Relaxed surfaces of In19Te7As14 (P31m)

Miller indices refer to the conventional cell with roughly a = 7.5 Å, c = 24.6 Å. A slab's termination, or an adsorbate's site, needn't be the most stable one. Unless it was free, the lattice is the bulk crystal's, which may come from another functional.

A (10-10) slab (28 As, 38 In and 14 Te atoms), relaxed in r2SCAN+rVV10:
80
Lattice="7.5113 0 0 0 24.8987 0 0 0 25.3105" pbc="T T F"
Te 5.138 9.591 6.43
Te 4.968 23.852 6.803
As 2.321 6.312 6.937
As 7.328 2.79 6.983
As 0.281 20.385 7.003
As 7.337 13.508 7.066
As 2.608 16.762 7.083
In 7.16 0.293 7.708
In 2.082 3.857 7.723
In 7.11 11.02 7.658
In 4.603 7.272 7.782
In 0.379 17.881 7.783
In 5.521 21.327 7.781
In 2.148 14.334 7.966
In 1.235 7.033 9.249
In 6.353 3.558 9.322
In 6.097 14.129 9.346
In 3.729 17.621 9.306
In 1.3 21.159 9.308
Te 1.607 24.017 9.344
Te 3.762 2.345 9.386
Te 1.552 9.861 9.355
As 3.752 12.922 9.442
As 3.805 20.286 9.449
As 6.251 6.196 9.501
As 6.231 16.795 9.474
Te 5 23.907 11.207
Te 4.962 9.801 11.29
As 2.53 6.183 11.443
As 7.506 2.617 11.541
As 0.02 13.406 11.529
In 2.619 14.105 11.505
As 2.535 16.786 11.529
As 0.105 20.293 11.521
In 0.094 10.808 11.618
In 0.029 17.615 11.631
In 5.105 21.075 11.622
In 2.471 3.551 11.652
In 5.042 6.988 11.716
In 0.135 24.849 11.661
In 1.287 6.988 13.595
In 3.891 24.849 13.649
In 6.227 3.551 13.659
In 3.85 10.808 13.692
In 3.784 17.615 13.679
In 1.35 21.075 13.689
As 3.751 2.617 13.77
As 3.776 13.406 13.781
In 6.374 14.105 13.806
As 6.291 16.786 13.781
As 3.861 20.293 13.789
As 6.286 6.183 13.867
Te 1.206 9.801 14.02
Te 1.245 23.907 14.103
As 2.495 6.196 15.809
As 2.475 16.795 15.837
Te 0.007 2.345 15.925
As 7.507 12.922 15.868
As 0.049 20.286 15.862
In 2.598 3.558 15.989
Te 5.308 9.861 15.955
In 2.341 14.129 15.964
In 7.485 17.621 16.004
In 5.055 21.159 16.002
Te 5.362 24.017 15.967
In 4.99 7.033 16.061
In 5.904 14.334 17.345
In 0.848 7.272 17.529
In 4.135 17.881 17.528
In 1.765 21.327 17.53
In 3.405 0.293 17.602
In 5.838 3.857 17.588
In 3.355 11.02 17.653
As 3.582 13.508 18.245
As 6.364 16.762 18.227
As 3.572 2.79 18.328
As 4.037 20.385 18.308
As 6.077 6.312 18.374
Te 1.212 23.852 18.507
Te 1.382 9.591 18.88

A (10-12) slab (28 As, 38 In and 14 Te atoms), relaxed in r2SCAN+rVV10 with the first 35 atoms held:
80
Lattice="7.5113 0 0 0 28.0928 0 0 0 27.7253" pbc="T T F"
Te 1.529 5.749 11.5
As 2.517 1.516 11.709
In 2.587 10.483 11.69
As 3.756 25.422 11.993
In 5.028 2.233 12.149
Te 5.325 21.267 12.269
In 6.222 26.292 12.376
As 3.756 17.019 12.496
As 2.509 12.913 12.806
As 3.756 8.496 12.935
In 1.255 17.738 12.877
Te 4.869 4.856 13.209
In 0 13.644 13.179
In 6.092 9.546 13.484
As 6.272 0.491 13.671
Te 0 24.205 13.804
In 0 5.618 13.878
Te 1.093 20.39 13.947
In 1.272 1.261 14.008
As 0 16.015 14.417
In 2.578 25.258 14.354
In 3.756 21.058 14.606
As 6.25 11.913 14.72
In 5.01 16.738 14.79
As 0 7.919 15.08
In 3.756 12.67 15.116
In 2.587 8.609 15.278
Te 1.113 3.629 15.556
As 2.478 27.59 15.573
In 3.756 4.614 15.8
As 3.756 23.413 15.837
In 4.967 0.241 15.961
As 3.756 15.011 16.34
In 6.222 24.224 16.333
Te 4.849 19.131 16.356
As 0.243 11.072 7.319
Te 1.015 8.547 7.503
Te 3.596 27.603 7.953
Te 4.951 23.247 8.152
In 2.161 12.48 8.404
In 3.59 8.538 8.665
As 2.603 14.983 8.795
Te 5.015 6.283 9.006
In 5.95 0.205 9.121
In 7.266 23.974 9.318
As 3.971 10.93 9.407
As 6.003 2.741 9.661
In 6.541 11.5 9.685
In 0.35 15.686 9.9
In 7.295 7.524 10.042
Te 1.311 21.936 10.114
As 0.044 26.469 10.068
As 0.292 18.222 10.382
In 2.545 27.232 10.488
In 3.746 23.117 10.638
In 0.797 3.148 10.683
As 6.255 13.875 10.822
In 3.714 14.647 11.209
As 0.044 9.767 11.321
In 5.469 18.606 11.389
As 2.488 10.899 16.609
In 0.043 20.084 16.597
In 1.243 15.875 16.786
In 5.748 8.034 17.033
As 3.46 6.867 17.108
In 7.502 11.703 17.079
Te 4.991 2.648 17.331
As 6.099 26.574 17.559
In 1.178 26.745 17.725
As 7.228 22.339 17.917
In 2.012 23.503 17.884
Te 1.26 18.23 18.221
As 0.147 14.048 18.325
In 5.078 14.275 18.503
As 6.436 9.876 18.702
In 4.136 11.083 18.687
As 2.447 25.43 19.523
In 5.269 25.186 19.941
As 3.837 13.005 20.366
In 1.019 12.81 20.748

A (10-12) slab (42 As, 57 In and 21 Te atoms), relaxed in r2SCAN+rVV10 with the first 35 atoms held:
120
Lattice="7.5113 0 0 0 28.0928 0 0 0 33.4907" pbc="T T F"
As 0 16.015 14.417
In 2.578 25.258 14.354
In 3.756 21.058 14.606
As 6.25 11.913 14.72
In 5.01 16.738 14.79
As 0 7.919 15.08
In 3.756 12.67 15.116
In 2.587 8.609 15.278
Te 1.113 3.629 15.556
As 2.478 27.59 15.573
In 3.756 4.614 15.8
As 3.756 23.413 15.837
In 4.967 0.241 15.961
As 3.756 15.011 16.34
In 6.222 24.224 16.333
Te 4.849 19.131 16.356
In 0 20.054 16.528
As 2.509 10.912 16.635
In 1.246 15.732 16.716
As 3.756 6.915 17.002
In 0 11.636 17.022
Te 5.285 2.736 17.265
In 6.343 7.471 17.456
As 6.272 26.596 17.475
As 0 22.409 17.759
In 1.272 27.313 17.914
Te 1.57 18.255 18.034
In 2.467 23.28 18.141
As 0 14.007 18.261
As 6.264 9.9 18.571
In 5.01 14.725 18.642
As 0 5.484 18.701
In 3.756 10.632 18.944
Te 1.113 1.843 18.974
In 2.337 6.533 19.249
As 0.247 11.137 7.426
Te 1.001 8.611 7.536
Te 3.574 27.631 7.962
Te 4.897 23.296 8.181
In 2.2 12.496 8.519
In 3.559 8.589 8.738
As 2.64 15.001 8.826
Te 4.999 6.332 9.014
In 5.941 0.154 9.151
In 7.22 23.916 9.375
As 6.054 2.713 9.611
As 3.973 10.934 9.587
In 6.559 11.523 9.807
In 0.393 15.77 9.909
In 7.249 7.623 10.031
As 0.027 26.43 10.128
Te 1.294 21.901 10.152
As 0.219 18.281 10.389
In 2.534 27.206 10.488
In 0.853 3.102 10.651
In 5.033 18.737 10.686
In 3.728 23.09 10.687
As 6.281 13.934 10.86
In 3.737 14.734 11.248
Te 1.49 5.756 11.347
As 0.05 9.773 11.454
As 2.539 1.466 11.754
In 2.615 10.486 11.907
As 3.756 25.427 11.999
In 5.052 2.311 12.07
Te 5.257 21.308 12.271
In 6.218 26.283 12.445
As 3.783 17.078 12.489
As 2.507 12.954 12.817
In 1.21 17.73 12.772
As 3.767 8.416 12.95
Te 4.872 4.901 13.172
In 7.501 13.663 13.213
As 6.237 0.536 13.645
In 6.029 9.531 13.607
Te 0.011 24.177 13.794
In 0.025 5.63 13.858
In 1.253 1.242 14.049
Te 1.098 20.381 13.964
As 2.498 25.569 19.417
Te 3.741 21.186 19.534
In 3.752 2.489 19.667
Te 4.872 17.347 19.754
In 5.001 26.322 19.792
In 6.338 22.201 20.123
As 3.765 12.997 20.159
In 0.005 18.007 20.399
As 2.497 8.895 20.463
In 1.285 13.76 20.563
As 3.824 4.857 20.731
In 7.51 9.689 20.889
In 6.423 5.501 21.089
Te 4.935 0.585 21.346
As 6.308 24.583 21.264
As 7.495 20.341 21.622
In 0.14 1.55 21.676
In 1.289 25.383 21.805
As 7.447 12.073 22.059
Te 1.139 16.135 22.126
In 2.488 21.154 22.134
As 6.26 7.857 22.349
In 3.839 17.07 22.413
In 4.936 12.89 22.534
In 2.132 4.995 22.735
In 3.756 8.674 22.801
As 7.347 3.824 22.938
As 2.42 23.541 23.303
Te 1.313 27.713 23.254
In 5.018 23.745 23.416
As 3.495 19.312 23.741
In 5.783 20.496 23.688
As 3.823 11.038 24.034
Te 5.023 15.202 24.032
In 1.227 11.269 24.195
As 2.725 6.846 24.441
In 0.406 8.01 24.399
As 6.252 22.459 25.267
In 1.558 22.221 25.705
As 0.127 9.928 26.112
In 4.821 9.769 26.334

A (0001) slab (14 As, 19 In and 7 Te atoms), relaxed in r2SCAN+rVV10 with the first 23 atoms held:
40
Lattice="7.5113 0 0 -3.7557 6.505 0 0 0 36.8211" pbc="T T F"
In 4.967 0 11.829
In 1.272 2.203 11.829
In -2.484 4.302 11.829
Te 5.285 0 14.644
Te 1.113 1.928 14.644
Te -2.643 4.577 14.644
In 3.756 2.168 15.629
In 0 4.337 15.629
As 0 0 17.744
As 3.756 2.168 18.226
As 0 4.337 18.226
In 2.337 0 18.929
In -1.168 2.024 18.929
In 2.587 4.481 18.929
As 2.494 0 21.599
As -1.247 2.16 21.599
As 2.509 4.345 21.599
In 3.756 2.168 22.419
In 0 4.337 22.419
In 0 0 22.454
As 0 0 25.095
As 3.756 2.168 25.094
As 0 4.337 25.094
As 3.756 2.168 7.162
Te 0 0 7.258
As 0 4.337 7.675
In 2.643 0.119 8.326
In 6.087 2.229 8.326
In 2.537 4.156 8.326
As 2.48 0.002 11.006
As 6.27 2.147 11.006
As 2.517 4.356 11.006
In 5.017 0.02 25.943
In 1.264 2.15 25.943
In 4.986 4.335 25.944
Te 5.289 0.082 28.768
Te 1.193 1.884 28.77
In 0.008 4.333 28.76
Te 4.805 4.532 28.771
In 3.764 2.165 30.482

A (2-1-16) slab (56 As, 76 In and 28 Te atoms), relaxed in r2SCAN+rVV10 with the first 64 atoms held:
160
Lattice="13.01 0 0 0 33.5816 0 0 0 25.2169" pbc="T T F"
As 2.16 18.363 10.516
As 6.505 18.372 10.505
As 10.85 18.363 10.516
Te 0 8.823 10.693
As 2.168 22.638 11.002
As 6.505 22.638 11.002
As 10.842 22.638 11.002
In 4.337 28.536 11.275
In 8.673 28.536 11.275
In 2.203 4.388 11.397
In 6.505 4.429 11.352
In 10.807 4.388 11.397
In 0 13.978 11.382
Te 1.893 27.138 11.483
Te 11.117 27.138 11.483
As 6.505 12.148 11.639
In 4.481 13.81 11.567
In 8.529 13.81 11.567
As 0 2.957 11.728
As 4.359 2.931 11.757
As 8.651 2.931 11.757
Te 6.505 26.818 11.837
As 2.168 12.505 11.962
As 10.842 12.505 11.962
In 4.337 18.134 11.991
In 8.673 18.134 11.991
In 0 18.16 12.014
In 0 22.404 12.472
In 4.332 22.399 12.478
In 8.678 22.399 12.478
In 2.233 32.076 12.739
In 10.777 32.076 12.739
In 6.505 32.001 12.822
Te 0 30.329 12.897
In 4.337 8.06 13.004
In 8.673 8.06 13.004
As 4.337 30.507 13.058
As 8.673 30.507 13.058
Te 1.928 6.582 13.169
Te 11.082 6.582 13.169
As 4.345 15.843 13.301
As 8.665 15.843 13.301
As 0 15.852 13.29
Te 6.505 6.303 13.477
As 0 20.118 13.787
As 4.337 20.118 13.786
As 8.673 20.118 13.786
In 0 1.909 14.137
In 2.168 26.016 14.059
In 10.842 26.016 14.059
In 4.302 1.868 14.182
In 8.708 1.868 14.182
In 6.505 11.458 14.166
Te 4.612 24.618 14.268
Te 8.398 24.618 14.268
As 0 9.628 14.423
In 2.024 11.29 14.352
In 10.986 11.29 14.352
As 2.146 0.411 14.541
As 6.505 0.437 14.513
As 10.864 0.411 14.541
Te 0 24.298 14.621
As 4.337 9.985 14.747
As 8.673 9.985 14.747
Te 6.505 11.39 6.586
As 4.324 1.791 7.315
As 8.686 1.791 7.315
Te 0 1.982 7.347
Te 1.993 11.285 7.446
Te 11.017 11.285 7.446
As 4.387 21.771 7.619
As 8.623 21.771 7.619
Te 0 29.738 7.747
In 6.505 3.128 7.754
In 2.425 3.428 7.849
In 10.585 3.428 7.849
In 0 7.857 7.8
In 4.37 12.535 7.796
In 8.639 12.535 7.796
As 4.394 24.28 7.944
As 8.616 24.28 7.944
As 0 21.791 8.193
As 0 24.083 8.568
Te 4.445 29.411 8.628
Te 8.565 29.411 8.628
As 0 14.504 8.725
As 6.505 5.518 8.878
In 2.167 30.842 8.946
In 10.843 30.842 8.946
As 1.883 5.665 8.99
As 11.127 5.665 8.99
As 4.289 14.827 9.019
As 8.721 14.827 9.019
In 2.41 20.85 9.104
In 6.505 20.927 9.05
In 10.6 20.85 9.104
In 4.2 6.745 9.247
In 8.81 6.745 9.247
In 1.96 16.095 9.294
In 6.505 16.132 9.286
In 11.05 16.095 9.294
In 6.505 24.826 9.55
In 2.438 24.869 9.618
In 10.572 24.869 9.618
In 4.354 1.021 9.908
In 8.656 1.021 9.908
In 0 0.916 10.045
Te 6.505 32.786 10.018
In 2.05 10.629 10.167
In 10.96 10.629 10.167
As 2.195 33.092 10.278
As 10.815 33.092 10.278
Te 4.597 9.229 10.361
Te 8.413 9.229 10.361
In 2.194 15.603 14.789
In 6.505 15.604 14.84
In 10.816 15.603 14.789
In 6.505 19.56 15.256
In 2.154 19.793 15.3
In 10.856 19.793 15.3
In 4.237 29.347 15.529
In 8.773 29.347 15.529
Te 6.505 27.744 15.628
In 0 29.158 15.646
In 2.303 5.424 15.854
In 10.707 5.424 15.854
Te 4.578 3.895 16.033
Te 8.432 3.895 16.033
As 6.505 13.302 16.048
As 2.197 27.751 16.005
As 10.813 27.751 16.005
As 2.356 13.265 16.066
As 10.654 13.265 16.066
Te 0 3.764 16.229
In 4.191 22.736 16.222
In 8.819 22.736 16.222
In 2.154 32.252 16.544
In 6.505 32.279 16.513
In 10.856 32.252 16.544
As 2.344 17.541 16.648
As 10.666 17.541 16.648
In 0 8.366 16.659
As 6.505 17.434 16.775
In 4.443 8.378 16.881
In 8.567 8.378 16.881
In 0 13.837 16.956
In 0 16.632 17.324
Te 6.505 21.652 17.35
Te 1.964 21.762 17.308
Te 11.046 21.762 17.308
As 0 31.162 17.459
As 4.336 31.219 17.455
As 8.674 31.219 17.455
As 2.169 7.298 17.682
As 10.841 7.298 17.682
In 4.392 15.891 17.685
In 8.618 15.891 17.685
In 4.478 12.757 17.962
In 8.532 12.757 17.962
As 6.505 7.578 18.1

A (10-10) slab (28 As, 38 In and 14 Te atoms), relaxed in r2SCAN+rVV10 with the first 26 atoms held:
80
Lattice="7.5113 0 0 0 24.8987 0 0 0 25.4567" pbc="T T F"
In 2.467 3.6 11.442
As 0 2.651 11.507
As 2.517 6.231 11.529
In 5.028 7.07 11.472
In 0 10.87 11.507
As 0 13.467 11.507
As 2.509 16.84 11.515
In 0 17.66 11.507
As 0 20.335 11.507
In 5.01 21.149 11.502
In 0 24.892 11.507
Te 4.869 9.885 11.747
In 2.587 14.169 11.651
Te 4.849 23.995 11.782
Te 3.756 2.411 13.675
In 6.334 3.6 13.675
As 6.234 6.231 13.675
In 1.211 7.07 13.675
Te 1.529 9.885 13.675
As 3.756 12.985 13.675
In 6.092 14.169 13.675
As 6.25 16.84 13.675
In 3.756 17.694 13.675
As 3.756 20.336 13.675
In 1.246 21.149 13.675
Te 1.57 23.995 13.675
Te 4.989 23.97 6.949
Te 7.436 2.551 7.029
As 2.319 6.354 6.983
Te 5.136 9.854 7.04
As 2.6 16.898 7.024
As 0.19 20.473 6.964
As 0.09 12.872 7.261
In 2.217 3.885 7.68
In 4.611 7.269 7.72
In 2.002 14.458 7.73
In 0.34 17.984 7.703
In 5.4 21.383 7.707
Te 1.03 10.04 8.994
Te 1.059 24.062 9.05
In 6.373 14.099 9.148
In 3.76 10.829 9.23
In 6.246 3.522 9.323
In 1.308 7.207 9.323
In 3.726 17.619 9.284
In 1.223 21.217 9.298
In 3.778 24.815 9.265
As 3.767 2.6 9.359
As 6.329 6.176 9.378
As 3.818 13.437 9.401
As 6.239 16.787 9.364
As 3.719 20.305 9.382
Te 4.915 9.756 15.513
As 2.568 6.052 15.737
In 2.642 14.205 15.703
Te 4.776 24.103 15.681
In 7.487 10.837 15.829
As 0.043 13.432 15.826
As 2.451 16.857 15.831
As 7.455 20.354 15.82
As 0.025 2.618 15.851
In 7.44 17.68 15.879
In 4.964 21.31 15.866
In 7.436 24.844 15.861
In 5.065 6.922 15.97
In 2.571 3.346 16.114
In 0.918 6.996 17.452
In 3.557 11.138 17.474
In 5.849 14.524 17.471
In 4.07 18.047 17.489
In 1.655 21.41 17.472
In 5.849 3.68 17.576
Te 1.175 9.771 18.217
As 3.538 13.57 18.21
As 6.341 16.963 18.178
As 3.961 20.535 18.229
Te 1.166 24.015 18.231
As 6.122 6.233 18.282
As 3.642 2.68 18.363
In 4.267 24.759 18.694

A (20-21) slab (56 As, 76 In and 28 Te atoms), relaxed in r2SCAN+rVV10 with the first 59 atoms held:
160
Lattice="7.5113 0 0 3.7557 50.2205 0 0 0 27.1303" pbc="T T F"
Te 4.869 33.898 11.32
In 2.467 2.438 11.406
As 3.756 19.322 11.36
In 8.758 20.128 11.465
As 7.511 37.481 11.545
As 2.517 5.057 11.661
In 5.028 5.882 11.827
Te 9.081 22.951 11.834
In 10.099 38.159 11.78
Te 4.869 8.709 11.918
As 10.02 40.824 11.991
In 7.511 41.639 12.089
In 7.511 9.655 12.284
Te 3.756 26.237 12.263
In 6.334 27.416 12.417
As 7.511 44.291 12.435
In 5.01 45.098 12.536
As 7.511 12.23 12.62
In 2.587 12.945 12.568
As 6.234 30.024 12.758
In 8.723 30.856 12.867
As 2.509 15.576 13.049
In 7.511 48.81 13.025
In 7.511 16.388 13.164
Te 9.041 33.648 13.232
Te 4.849 47.885 13.182
As 3.756 1.224 13.37
In 6.222 2.174 13.429
As 7.511 19.041 13.51
In 5.01 19.846 13.62
As 3.756 36.722 13.633
Te 4.849 22.705 13.711
In 6.092 37.897 13.786
As 6.272 4.771 13.855
In 1.272 5.61 13.907
In 7.511 23.559 14.1
As 6.25 40.544 14.132
In 3.756 41.392 14.243
In 3.756 9.374 14.434
As 7.511 26.194 14.445
Te 1.113 8.366 14.545
In 2.467 27.127 14.631
As 3.756 44.011 14.585
In 8.758 44.817 14.69
As 3.756 11.949 14.771
As 2.517 29.746 14.886
In 6.343 12.627 15.005
In 5.028 30.571 15.052
Te 4.869 33.398 15.143
Te 9.081 47.639 15.059
As 6.264 15.293 15.216
In 3.756 16.107 15.314
Te 7.511 0.705 15.489
In 7.511 34.344 15.509
In 2.578 1.884 15.643
As 3.756 18.76 15.66
In 8.766 19.567 15.761
As 7.511 36.919 15.846
In 10.099 37.634 15.793
Te 4.979 8.946 7.2
Te 8.883 23.529 7.343
As 7.604 37.381 7.376
As 2.651 4.923 7.596
As 10.059 41.374 7.567
As 3.681 27.364 7.799
As 7.704 45.03 7.978
In 9.614 38.848 8.114
In 4.765 6.384 8.173
As 7.286 12.809 8.17
In 2.264 20.828 8.172
As 6.014 30.787 8.236
In 3.673 24.869 8.273
In 7.044 10.243 8.441
In 4.189 34.856 8.366
In 7.844 42.461 8.375
In 6.56 2.453 8.487
Te 8.396 34.845 8.453
Te 5.03 48.561 8.452
Te 3.297 2.57 8.632
As 2.638 16.074 8.567
In 5.985 28.263 8.678
In 5.419 45.901 8.848
In 8.277 31.931 9.031
In 2.122 13.524 9.101
As 7.563 19.623 9.07
In 4.929 20.213 9.093
In 7.891 16.983 9.351
In 6.243 38.395 9.409
As 3.803 37.461 9.498
In 1.249 6.058 9.583
As 6.364 5.062 9.689
In 7.591 24.203 9.798
As 6.222 41.054 9.844
Te 1.504 8.91 9.94
Te 5.025 23.127 9.905
In 3.709 41.886 9.876
As 7.6 26.813 10.144
In 2.56 27.847 10.191
As 3.729 44.544 10.317
As 3.741 11.992 10.411
In 8.756 45.483 10.37
In 6.093 13.189 10.534
Te 8.663 48.337 10.529
As 2.466 30.434 10.569
In 5.026 31.209 10.664
As 6.174 15.851 10.923
In 3.855 49.243 10.863
In 3.648 16.686 10.952
As 7.45 1.616 11.161
In 7.477 34.908 11.152
As 2.55 4.501 15.93
In 5.097 5.238 16.194
In 3.805 23.217 16.326
As 9.964 40.275 16.256
Te 8.623 22.388 16.385
In 7.44 41.024 16.436
Te 5.267 8.097 16.47
As 3.796 25.885 16.563
In 6.27 26.8 16.738
As 7.468 43.715 16.709
As 7.369 11.209 16.937
In 4.964 44.557 16.892
Te 4.97 47.427 16.945
In 2.271 12.274 17.025
As 6.314 29.433 17.039
As 2.273 14.918 17.148
In 8.815 30.359 17.192
In 7.566 48.458 17.309
In 7.418 16.057 17.493
In 5.77 37.712 17.634
In 3.865 34.135 17.712
As 3.733 0.799 17.769
Te 8.672 33.118 17.768
In 6.215 1.792 17.854
As 7.912 18.594 18.096
In 4.113 19.654 18.115
In 4.076 41.158 18.076
In 1.204 4.878 18.18
As 3.478 36.691 18.163
As 6.124 4.336 18.421
In 3.403 8.974 18.395
Te 5.193 22.139 18.439
In 2.251 26.946 18.399
In 9.216 44.522 18.428
In 5.747 12.579 18.48
As 6.356 40.06 18.633
In 4.635 30.374 18.826
In 3.766 16.062 18.926
Te 7.468 25.54 18.885
In 3.66 48.661 19.047
As 3.973 43.57 19.144
In 1.896 2.199 19.248
As 3.497 11.421 19.225
Te 1.471 7.35 19.406
As 2.349 29.312 19.414
As 6.065 14.986 19.526
Te 8.789 47.105 19.525
As 2.409 18.31 19.569
Te 5.11 32.835 19.843
As 7.323 0.724 20.094

A (20-21) slab (56 As, 76 In and 28 Te atoms), relaxed in r2SCAN+rVV10 with the first 83 atoms held:
160
Lattice="7.5113 0 0 3.7557 50.2205 0 0 0 29.5218" pbc="T T F"
As 7.511 2.067 11.501
In 2.467 3.016 11.56
As 3.756 19.883 11.642
In 8.766 20.689 11.752
Te 8.604 23.548 11.843
As 7.511 37.565 11.765
In 9.848 38.739 11.918
As 2.517 5.613 11.987
In 5.028 6.453 12.039
In 3.756 24.402 12.232
As 10.006 41.387 12.264
In 7.511 42.234 12.375
In 7.511 10.217 12.566
As 3.756 27.037 12.576
Te 4.869 9.209 12.677
As 7.511 44.854 12.717
In 6.222 27.969 12.763
In 5.002 45.659 12.822
As 7.511 12.792 12.902
As 6.272 30.589 13.018
In 2.587 13.47 13.137
In 8.783 31.414 13.183
Te 5.325 48.482 13.191
As 2.509 16.135 13.347
Te 8.624 34.241 13.275
In 7.511 16.95 13.445
Te 3.756 1.548 13.62
In 3.756 35.187 13.641
In 6.334 2.727 13.774
As 7.511 19.602 13.792
In 5.01 20.409 13.892
In 6.343 38.477 13.925
As 3.756 37.761 13.977
As 6.234 5.335 14.115
In 1.211 6.167 14.224
In 7.511 24.121 14.382
As 6.264 41.107 14.406
Te 4.849 23.196 14.539
In 3.756 41.92 14.52
Te 1.529 8.959 14.588
As 7.511 26.756 14.726
In 2.467 27.705 14.785
As 3.756 44.572 14.867
As 3.756 12.033 14.99
In 8.766 45.378 14.977
In 6.092 13.208 15.143
Te 8.604 48.237 15.068
As 2.517 30.302 15.212
In 5.028 31.142 15.264
As 6.25 15.855 15.489
In 3.756 49.09 15.457
In 3.756 16.703 15.6
As 7.511 1.505 15.801
In 7.511 34.906 15.791
As 3.756 19.322 15.942
Te 4.869 33.898 15.902
In 2.467 2.438 15.988
In 8.758 20.128 16.047
As 7.511 37.481 16.127
As 2.517 5.057 16.243
In 5.028 5.882 16.408
Te 9.081 22.951 16.416
In 10.099 38.159 16.362
Te 4.869 8.709 16.5
As 10.02 40.824 16.572
In 7.511 41.639 16.67
Te 3.756 26.237 16.845
In 7.511 9.655 16.866
In 6.334 27.416 16.999
As 7.511 44.291 17.017
In 2.587 12.945 17.15
In 5.01 45.098 17.118
As 7.511 12.23 17.202
As 6.234 30.024 17.34
In 8.723 30.856 17.449
As 2.509 15.576 17.631
In 7.511 48.81 17.607
In 7.511 16.388 17.745
Te 9.041 33.648 17.813
Te 4.849 47.885 17.764
As 3.756 1.224 17.951
In 6.222 2.174 18.01
As 7.511 19.041 18.092
Te 7.414 2.654 7.043
As 2.307 6.348 7.507
In 2.221 3.801 7.939
Te 5.156 9.801 8.006
In 4.605 7.149 8.349
As 7.582 12.806 8.598
In 7.517 49.801 8.562
Te 4.924 48.668 8.699
As 2.601 16.791 8.909
In 2.005 14.286 9.294
As 7.725 20.335 9.325
As 3.742 2.253 9.371
In 6.2 3.192 9.455
As 3.536 38.436 9.585
In 7.839 17.771 9.708
Te 4.989 23.869 9.807
In 2.703 35.829 9.845
As 6.308 5.832 9.851
In 1.282 6.824 9.919
Te 1.058 9.67 10.005
As 6.43 41.671 10.026
In 5.44 21.216 10.158
In 3.775 10.462 10.297
Te 7.402 27.241 10.341
As 4.044 45.281 10.369
In 5.854 39.136 10.493
In 6.36 13.74 10.658
As 9.767 31.054 10.708
As 3.807 13.027 10.809
In 4.173 42.678 10.754
In 3.875 49.664 10.998
In 2.185 28.499 11.075
As 6.232 16.37 11.208
In 3.728 17.231 11.244
In 9.25 46.064 11.193
Te 8.684 48.791 11.156
Te 5.195 34.546 11.266
In 4.557 31.871 11.518
In 0.805 5.705 18.043
In 5.017 19.99 18.224
As 3.754 36.7 18.203
Te 4.825 22.783 18.341
In 6.174 37.734 18.459
As 6.028 4.784 18.677
In 3.527 9.755 18.665
In 7.469 23.588 18.698
As 6.239 40.471 18.683
In 3.708 41.216 18.864
In 5.815 13.116 18.984
As 7.543 26.206 19.039
As 3.56 43.934 19.019
Te 1.117 8.332 19.163
In 8.607 45.068 19.321
In 4.114 16.587 19.426
In 2.55 27.029 19.351
As 2.557 29.687 19.405
As 3.491 12.108 19.607
In 5.025 30.718 19.696
In 1.707 19.929 19.841
Te 4.846 33.455 19.857
In 9.681 37.824 19.915
Te 8.668 47.734 19.885
As 6.39 15.43 19.959
In 7.47 34.314 20.182
As 4.008 18.955 20.479
In 7.941 41.271 20.477
In 5.5 43.98 20.603
As 7.374 36.914 20.659
In 5.851 27.164 20.844
Te 8.682 22.394 20.939
As 10.198 40.185 21.046
In 8.383 30.577 21.203
In 4.184 23.256 21.293
As 3.654 25.978 21.465
As 7.784 43.718 21.544
As 6.099 29.546 21.829
Te 8.986 33.039 22.167
